Relaxed structures from a DFT study of Al on Sc's site in Sc2O3 (Ia-3); on the Sc site with 6 O at 2.12 Å

They can include metastable forms, forms that only their symmetry keeps from distorting, and reference structures, such as a clean host or a free molecule. Many lattices were held, and may come from another functional. Learned potentials proposed many of the starting structures, and made any amorphous part.

The perfect crystal (Sc2O3), relaxed in r2SCAN with the lattice held:
{"group": "Ia-3", "cell": {"a": 9.834}, "sites": [["O", "48e", 0.0954, 0.1416, 0.6312], ["Sc", "8a", 0, 0, 0], ["Sc", "24d", 0, 0.25, 0.2859]]}
